Relaxed surfaces of Sc5Hf2Mg2Ga4B16 (R-3m)

Miller indices refer to the conventional cell with roughly a = 3.1 Å, c = 115.2 Å. A slab's termination, or an adsorbate's site, needn't be the most stable one. Unless it was free, the lattice is the bulk crystal's, which may come from another functional.

A (0001) slab (16 B, 4 Ga, 2 Hf, 2 Mg and 5 Sc atoms), relaxed in r2SCAN:
29
Lattice="3.1416 0 0 -1.5708 2.7207 0 0 0 51.3901" pbc="T T F"
Ga 0 0 7.3
Ga 1.571 0.907 9.438
Mg 0 1.814 11.744
B 0 0 13.415
B 1.571 0.907 13.41
Sc 0 1.814 15.139
B 0 0 16.912
B 1.571 0.907 16.911
Hf 0 1.814 18.653
B 0 0 20.396
B 1.571 0.907 20.396
Sc 0 1.814 22.165
B 0 0 23.929
B 1.571 0.907 23.93
Sc 0 1.814 25.695
B 0 0 27.461
B 1.571 0.907 27.461
Sc 0 1.814 29.225
B 0 0 30.994
B 1.571 0.907 30.994
Hf 0 1.814 32.737
B 0 0 34.479
B 1.571 0.907 34.478
Sc 0 1.814 36.251
B 0 0 37.98
B 1.571 0.907 37.975
Mg 0 1.814 39.646
Ga 0 0 41.952
Ga 1.571 0.907 44.09

A (0 1 -1 11) slab (64 B, 16 Ga, 8 Hf, 8 Mg and 20 Sc atoms), relaxed in r2SCAN:
116
Lattice="3.1416 0 0 1.5708 39.6768 0 0 0 25.5598" pbc="T T F"
B 3.143 6.679 7.377
Hf 3.142 1.132 7.746
B 3.142 35.289 7.7
B 1.572 6.559 7.777
Sc 3.141 29.823 8.13
B 1.571 35.201 8.136
B 1.57 24.436 8.15
B 3.142 39.183 8.275
Sc 3.142 4.497 8.367
Mg 1.57 19.193 8.529
Ga 1.572 14.682 8.623
B 3.141 24.348 8.609
Ga 3.142 16.799 8.689
B 1.57 28.16 8.781
Sc 3.142 33.181 8.781
B 1.571 2.663 8.938
Ga 3.144 12.556 8.972
Mg 3.142 8.152 9.137
B 1.571 38.859 9.053
Sc 1.57 22.324 9.215
Ga 1.572 10.467 9.387
B 1.571 31.365 9.403
B 3.141 27.858 9.493
Sc 3.142 36.903 9.461
B 1.572 6.096 9.607
B 3.142 2.467 9.794
B 3.141 20.521 9.828
Hf 1.57 25.963 9.952
B 1.571 34.851 9.981
B 3.141 31.205 10.242
Hf 1.571 0.622 10.376
B 3.141 23.956 10.439
B 3.143 5.922 10.461
B 1.57 20.325 10.662
Sc 1.571 29.342 10.834
B 1.571 38.382 10.795
B 3.142 34.691 10.85
Sc 1.572 4.027 11.011
Ga 1.571 16.199 11.04
Mg 3.141 18.537 11.2
Ga 3.142 14.058 11.346
B 1.57 23.773 11.316
B 3.141 27.408 11.27
Sc 1.571 32.774 11.43
B 3.142 2.124 11.592
Mg 1.571 7.344 11.734
Ga 1.57 11.891 11.656
B 3.142 38.18 11.672
Ga 3.141 9.702 11.924
Sc 3.141 21.868 11.863
B 3.141 30.853 12.042
B 1.57 27.199 12.133
Sc 1.571 36.247 12.119
B 3.143 5.538 12.247
B 1.57 19.959 12.43
B 1.571 1.93 12.472
Hf 3.141 25.293 12.574
B 3.142 34.316 12.64
B 1.571 30.672 12.92
Hf 0 0.018 12.986
B 1.572 5.352 13.129
B 1.57 23.381 13.088
B 3.141 19.773 13.313
Sc 3.141 28.741 13.441
B 3.142 37.789 13.427
B 1.571 34.135 13.517
Ga 3.142 15.609 13.636
Sc 3.142 3.443 13.697
Mg 1.57 17.967 13.826
Ga 1.572 13.42 13.904
B 1.57 26.808 13.888
B 3.141 23.187 13.968
Sc 3.142 32.214 14.129
B 1.571 1.538 14.244
Ga 3.141 11.253 14.213
B 1.571 37.58 14.29
Mg 3.142 6.774 14.36
Ga 1.571 9.112 14.52
Sc 1.57 21.285 14.548
B 1.571 30.297 14.71
Sc 3.142 35.646 14.726
B 3.141 26.606 14.764
B 1.571 4.986 14.898
B 3.142 1.355 15.121
B 3.141 19.389 15.099
Hf 1.57 24.689 15.184
B 1.571 33.783 15.318
B 3.141 30.137 15.578
Hf 3.142 39.025 15.608
B 3.142 4.79 15.732
B 3.141 22.844 15.766
B 1.57 19.215 15.953
Sc 1.57 28.085 16.099
B 1.571 37.13 16.067
Ga 1.57 14.844 16.173
B 3.142 33.623 16.156
Sc 1.571 2.987 16.345
Mg 3.141 17.159 16.423
B 3.141 26.128 16.507
Ga 3.14 12.755 16.587
B 1.57 22.649 16.622
Sc 1.571 31.807 16.778
B 3.142 36.828 16.779
Ga 3.141 8.512 16.871
Ga 1.57 10.63 16.937
B 3.142 0.963 16.95
Mg 1.571 6.118 17.031
Sc 3.141 20.814 17.193
B 1.57 25.805 17.285
B 1.572 0.875 17.409
B 3.141 29.787 17.424
Sc 1.571 35.165 17.43
B 1.57 18.752 17.782
Hf 3.141 24.179 17.814
B 1.57 29.698 17.86
B 3.141 18.632 18.182

A (01-12) slab (64 B, 16 Ga, 8 Hf, 8 Mg and 20 Sc atoms), relaxed in r2SCAN with the first 44 atoms held:
116
Lattice="3.1416 0 0 0 38.445 0 0 0 25.7104" pbc="T T F"
Sc 1.571 10.15 10.882
B 0 29.247 10.876
Mg 1.571 13.533 11.042
B 0 32.728 11.04
B 0 36.255 11.207
Ga 1.571 19.8 11.338
B 0 1.334 11.373
B 0 4.86 11.54
B 1.571 25.705 11.616
B 0 8.34 11.704
B 1.571 29.207 11.782
B 0 11.842 11.87
B 1.571 32.686 11.946
Ga 0 17.747 12.149
B 1.571 36.213 12.113
B 1.571 1.291 12.279
B 1.571 4.818 12.446
Mg 0 24.013 12.444
B 1.571 8.3 12.61
Sc 0 27.396 12.604
B 1.571 11.788 12.775
Hf 0 30.9 12.77
Sc 0 34.407 12.935
Ga 1.571 15.717 12.961
Sc 0 37.932 13.102
Ga 1.571 21.701 13.243
Sc 0 3.011 13.268
Hf 0 6.518 13.434
B 1.571 25.63 13.429
Sc 0 10.022 13.599
B 1.571 29.118 13.594
Mg 0 13.405 13.759
B 1.571 32.6 13.758
B 1.571 36.127 13.925
B 1.571 1.205 14.091
Ga 0 19.671 14.055
B 1.571 4.732 14.258
B 0 25.576 14.334
B 1.571 8.211 14.422
B 0 29.079 14.5
B 1.571 11.713 14.587
B 0 32.558 14.664
B 0 36.084 14.83
Ga 1.571 17.619 14.866
Sc 0 34.66 7.551
Sc 0 38.208 7.74
Ga 1.571 21.894 7.797
Sc 0 3.267 7.908
Ga 1.571 15.792 7.898
Hf 0 6.763 8.107
Sc 0 10.233 8.226
Mg 0 13.47 8.231
B 1.571 25.646 8.402
Ga 0 19.861 8.525
B 1.571 29.391 8.49
B 1.571 33.086 8.459
B 1.571 36.429 8.53
B 1.571 1.474 8.681
B 1.571 4.999 8.832
B 0 25.671 8.852
B 1.571 8.437 9.005
B 0 29.373 8.985
B 1.571 11.869 9.182
B 0 32.907 9.209
Ga 1.571 17.913 9.258
B 0 36.371 9.383
B 0 1.43 9.556
B 0 4.955 9.723
Mg 1.571 23.903 9.822
B 0 8.415 9.894
Sc 1.571 27.524 9.908
Hf 1.571 31.13 10.038
B 0 11.884 10.051
Ga 0 15.838 10.326
Sc 1.571 34.598 10.272
Sc 1.571 38.08 10.378
Sc 1.571 3.158 10.541
Ga 0 21.727 10.521
Hf 1.571 6.641 10.731
B 0 25.724 10.735
B 0 1.162 14.985
B 0 4.684 15.15
Mg 1.571 23.857 15.169
B 0 8.211 15.321
Sc 1.571 27.293 15.322
Hf 1.571 30.733 15.43
B 0 11.713 15.464
Ga 0 15.709 15.664
Sc 1.571 34.179 15.673
Sc 1.571 37.794 15.777
Sc 1.571 2.899 15.941
Hf 1.571 6.406 16.109
B 0 25.535 16.133
Ga 0 21.555 16.182
Sc 1.571 9.934 16.307
B 0 28.992 16.321
Mg 1.571 13.578 16.378
B 0 32.36 16.479
B 0 35.954 16.723
Ga 1.571 19.537 16.806
B 0 1.075 16.879
B 0 4.628 17.04
B 1.571 25.512 16.998
B 0 8.098 17.209
B 1.571 28.934 17.196
B 1.571 35.948 17.209
B 0 11.819 17.347
B 1.571 32.179 17.304
B 1.571 1.056 17.368
B 1.571 4.597 17.546
Ga 0 17.49 17.599
B 1.571 8.056 17.711
B 1.571 11.836 17.786
Mg 0 23.86 17.848
Sc 0 27.137 17.97
Hf 0 30.664 18.109

A (10-11) slab (64 B, 16 Ga, 8 Hf, 8 Mg and 20 Sc atoms), relaxed in r2SCAN with the first 44 atoms held:
116
Lattice="3.1416 0 0 -1.5708 38.4129 0 0 0 25.797" pbc="T T F"
B 0 12.366 10.92
B 0 8.86 11.003
B 0 5.378 11.085
B 0 1.849 11.168
B 1.571 33.205 11.335
B 1.571 36.735 11.252
B 1.571 29.721 11.417
B 1.571 26.23 11.5
Ga 1.571 22.297 11.593
Ga 1.571 16.309 11.734
B 1.571 12.376 11.827
B 1.571 8.885 11.909
B 1.571 5.4 11.992
B 1.571 1.871 12.075
B 0 33.228 12.242
B 0 36.757 12.158
B 0 29.745 12.324
B 0 26.24 12.407
Ga 0 20.33 12.546
Mg 0 14.058 12.694
Sc 0 10.673 12.774
Sc 0 3.656 12.94
Hf 0 7.165 12.857
Sc 0 0.128 13.023
Sc 1.571 35.014 13.107
Hf 1.571 31.504 13.189
Sc 1.571 27.997 13.272
Mg 1.571 24.612 13.352
Ga 1.571 18.34 13.5
B 1.571 12.43 13.64
B 1.571 8.925 13.723
B 1.571 5.442 13.805
B 1.571 1.913 13.888
B 0 36.799 13.972
B 0 29.785 14.137
B 0 33.269 14.055
B 0 26.294 14.22
Ga 0 22.361 14.313
B 0 12.44 14.547
Ga 0 16.373 14.454
B 0 8.949 14.629
B 0 5.465 14.712
B 0 1.935 14.795
B 1.571 36.821 14.878
Sc 0 3.53 7.551
Sc 1.571 34.888 7.74
Sc 1.571 38.392 7.656
Sc 1.571 27.893 7.891
Hf 1.571 31.392 7.851
Mg 1.571 24.578 7.97
Ga 1.571 18.187 8.109
B 1.571 1.739 8.488
B 1.571 5.081 8.496
B 1.571 8.764 8.61
B 1.571 12.412 8.575
B 0 33.135 8.623
B 0 36.66 8.557
B 0 29.704 8.705
B 0 26.274 8.831
B 0 12.417 9.022
B 0 8.766 9.11
Ga 0.001 22.323 9.086
Ga 0 16.323 9.17
B 0 1.776 9.342
B 0 5.242 9.25
B 1.571 36.683 9.432
Ga 1.571 20.307 9.495
B 1.571 33.154 9.514
B 1.571 29.697 9.595
B 1.571 26.227 9.696
Mg 1.571 14.182 9.965
Hf 1.571 6.999 10.124
Sc 1.571 10.584 10.085
Sc 1.571 0.044 10.297
Sc 1.571 3.528 10.273
Sc 0 34.932 10.376
Hf 0 31.447 10.484
Sc 0 27.978 10.551
Mg 0 24.595 10.662
Ga -0.003 18.398 10.792
B 1.571 33.301 14.948
B 1.571 29.782 15.033
B 1.571 26.269 15.105
Ga 1.576 20.278 15.249
Mg 1.571 14.086 15.376
Hf 1.571 7.27 15.522
Sc 1.571 10.707 15.492
Sc 1.571 0.203 15.702
Sc 1.57 3.82 15.682
Sc 0 35.065 15.782
Hf 0 31.562 15.864
Sc 0 28.054 15.954
Mg 0 24.47 16.071
B 0 12.456 16.347
B 0 5.617 16.532
B 0 8.989 16.457
Ga 0.004 18.357 16.523
B 0 2.02 16.69
B 1.571 33.311 16.841
B 1.571 36.865 16.767
Ga 1.572 22.339 16.894
B 1.571 29.853 16.923
Ga 1.573 16.351 16.968
B 1.571 26.223 17.015
B 1.571 2.016 17.177
B 1.571 12.418 17.21
B 1.571 9.018 17.33
B 0 33.331 17.348
B 0.001 36.872 17.256
B 1.571 5.774 17.36
B 0 29.87 17.428
B 0 26.231 17.466
Ga 0 20.464 17.925
Mg 0 14.117 18.071
Hf 0 7.274 18.201
Sc 0 10.816 18.152

A (1 0 -1 10) slab (64 B, 16 Ga, 8 Hf, 8 Mg and 20 Sc atoms), relaxed in r2SCAN with the first 45 atoms held:
116
Lattice="3.1416 0 0 0 39.4585 0 0 0 25.4484" pbc="T T F"
Hf 1.571 3.724 10.701
B 1.571 26.956 10.805
B 1.571 34.198 10.959
B 0 37.84 11.03
B 0 5.624 11.184
B 1.571 9.234 11.263
Hf 0 28.856 11.288
Sc 1.571 0.307 11.508
Ga 0 19.518 11.63
B 1.571 23.544 11.611
Ga 1.571 15.415 11.667
Mg 0 11.059 11.764
B 1.571 30.762 11.77
B 0 34.407 11.841
B 0 2.234 11.984
B 1.571 5.836 12.066
Sc 0 25.442 12.095
Sc 1.571 36.332 12.318
Sc 0 7.764 12.542
B 1.571 27.37 12.571
B 0 30.971 12.653
B 0 38.257 12.796
B 1.571 2.443 12.867
Mg 0 22.146 12.873
B 1.571 9.662 13.026
Ga 0 13.688 13.007
Ga 1.571 17.79 12.97
Sc 1.571 32.898 13.129
Hf 0 4.349 13.349
B 1.571 23.971 13.374
B 0 27.581 13.453
B 0 34.824 13.607
B 1.571 38.466 13.678
B 1.571 6.249 13.832
B 0 9.859 13.911
Hf 1.571 29.481 13.936
Sc 0 0.932 14.155
Ga 0 16.04 14.315
Ga 1.571 20.143 14.278
B 0 24.169 14.259
Mg 1.571 11.685 14.412
B 0 31.387 14.418
B 1.571 35.033 14.489
B 1.571 2.859 14.632
Sc 1.571 26.067 14.743
Mg 0 21.149 7.345
B 1.571 1.429 7.699
Ga 1.571 16.789 7.83
Ga 0 12.617 7.884
Sc 1.571 31.669 7.858
B 0 37.104 7.851
Hf 0 3.137 7.996
B 1.571 8.617 8.081
B 1.571 22.591 8.273
B 0 26.531 8.275
B 1.571 37.228 8.29
B 0 8.699 8.515
B 0 33.323 8.49
B 1.571 4.846 8.631
Hf 1.571 28.197 8.61
Sc 0 39.299 8.716
Ga 0 14.904 8.826
B 0 22.898 8.927
Ga 1.571 19.071 8.966
Mg 1.571 10.627 9.108
B 0 30.123 9.142
B 1.571 33.658 9.205
Sc 1.571 24.86 9.31
B 1.571 1.661 9.379
B 0 5.153 9.396
Sc 0 35.577 9.642
Sc 1.571 7.047 9.866
B 0 26.741 9.963
B 1.571 30.318 9.993
B 1.571 37.65 10.142
B 0 1.849 10.234
Ga 0 17.191 10.322
Mg 1.571 21.516 10.32
B 0 9.043 10.395
Ga 1.571 13.16 10.353
Sc 0 32.215 10.552
B 0 23.41 10.728
B 0 6.424 14.721
Sc 0 37.017 14.894
Sc 1.571 8.381 15.116
B 0 27.972 15.194
B 1.571 31.583 15.317
B 0 3.058 15.47
B 1.571 38.92 15.47
B 0 10.266 15.682
Ga 1.571 14.23 15.692
Mg 1.571 22.892 15.663
Ga 0 18.342 15.846
Sc 0 33.642 15.811
B 1.571 28.145 16.05
Hf 1.571 4.968 16.099
B 0 24.672 16.106
B 1.571 35.571 16.251
B 0 39.085 16.285
B 0 6.923 16.499
B 1.571 10.405 16.504
Ga 0 20.724 16.558
Hf 0 29.985 16.666
B 1.571 24.986 16.808
Sc 1.571 1.62 16.915
Ga 1.571 16.495 16.914
B 0 35.908 16.953
B 0 3.383 17.125
Mg 0 12.192 17.099
B 1.571 7.272 17.191
B 1.571 31.996 17.164
Sc 0 26.698 17.542
B 0 32.133 17.62
Sc 1.571 37.584 17.591
B 1.571 28.493 17.71
Sc 0 8.949 17.815

A (10-17) slab (64 B, 16 Ga, 8 Hf, 8 Mg and 20 Sc atoms), relaxed in r2SCAN with the first 46 atoms held:
116
Lattice="3.1416 0 0 -1.5708 38.9234 0 0 0 25.4179" pbc="T T F"
Sc 1.571 3.037 10.791
B 0 8.364 10.83
Ga 0 19.937 10.755
B 1.571 36.592 10.76
Mg 1.571 24.289 10.955
B 0 29.521 11.009
B 1.571 11.96 11.155
B 1.571 33.109 11.335
B 0 4.927 11.398
Sc 0 38.48 11.367
B 0 26.076 11.579
B 1.571 8.515 11.724
Mg 0 13.747 11.779
B 1.571 29.672 11.904
Sc 0 34.999 11.942
B 0 1.444 11.974
Ga 1.571 18.099 11.978
Ga 0 22.195 12.22
B 1.571 5.076 12.293
Sc 0 10.406 12.331
B 1.571 26.213 12.475
Hf 0 31.535 12.515
B 1.571 36.887 12.549
B 1.571 1.592 12.869
Hf 0 6.945 12.903
B 1.571 12.267 12.942
Sc 0 28.074 13.087
B 1.571 33.404 13.125
Ga 0 16.285 13.197
Ga 1.571 20.38 13.44
B 0 37.036 13.444
Sc 0 3.481 13.476
B 1.571 8.808 13.514
Mg 0 24.733 13.639
B 1.571 29.965 13.694
B 0 12.404 13.839
B 0 33.552 14.02
Sc 0 0 14.051
B 1.571 5.371 14.082
B 1.571 26.52 14.263
B 0 8.959 14.409
Mg 1.571 14.191 14.463
B 0 30.116 14.588
Sc 1.571 35.442 14.627
B 1.571 1.888 14.658
Ga 0 18.543 14.663
Hf 0 6.102 7.627
B 1.571 0.893 7.668
Sc 0 27.24 7.754
B 1.571 11.55 7.936
Sc 0 2.604 7.997
Ga 0.002 15.574 8.026
Ga 1.578 19.756 8.072
B 1.571 32.531 8.082
B 1.571 7.704 8.258
Mg 0 23.952 8.254
B 0 36.295 8.256
B 0 11.601 8.375
B 1.571 28.899 8.487
Sc 1.571 38.078 8.457
B 0 32.631 8.564
B 1.571 4.52 8.734
Ga 0.006 17.844 9.014
B 1.57 25.693 8.95
B 0 7.977 9.051
Mg 1.572 13.496 9.09
Sc 1.571 34.655 9.144
B 0 29.152 9.211
B 1.571 1.039 9.326
B 0 4.638 9.591
Sc 1.571 9.871 9.62
Ga 1.57 21.858 9.561
B 0 25.783 9.783
Hf 1.571 31.009 9.835
B 0 36.493 9.899
B 0 1.158 10.197
Hf 1.571 6.469 10.282
B 0 11.829 10.274
B 0 32.98 10.43
Ga 1.575 15.991 10.461
Sc 1.571 27.611 10.473
Sc 1.571 10.868 14.945
B 0 5.5 14.988
Ga 1.567 22.489 14.957
B 0 26.651 15.144
Hf 1.571 32.011 15.136
B 0 37.322 15.221
B 0 1.987 15.518
Hf 1.571 7.47 15.583
B 0 12.697 15.635
Sc 1.571 28.609 15.798
B 0 33.842 15.827
Ga 1.571 16.622 15.857
B 1.571 37.44 16.092
B 0 9.328 16.207
Sc 1.571 3.825 16.274
Mg 1.57 24.984 16.327
Ga -0.006 20.636 16.403
B 0 30.503 16.366
B 1.571 12.787 16.467
B 1.571 33.96 16.684
B 0 5.849 16.854
B 1.571 9.58 16.931
Sc 1.571 0.402 16.961
B 0 26.878 17.043
B 0 2.184 17.162
Mg 0 14.528 17.164
B 1.571 30.776 17.16
B 1.571 5.949 17.336
Ga 1.564 18.724 17.346
Ga -0.002 22.905 17.392
Sc 0 35.875 17.421
B 1.571 26.929 17.481
Sc 0 11.24 17.664
Hf 0 32.377 17.791
B 1.571 37.587 17.75
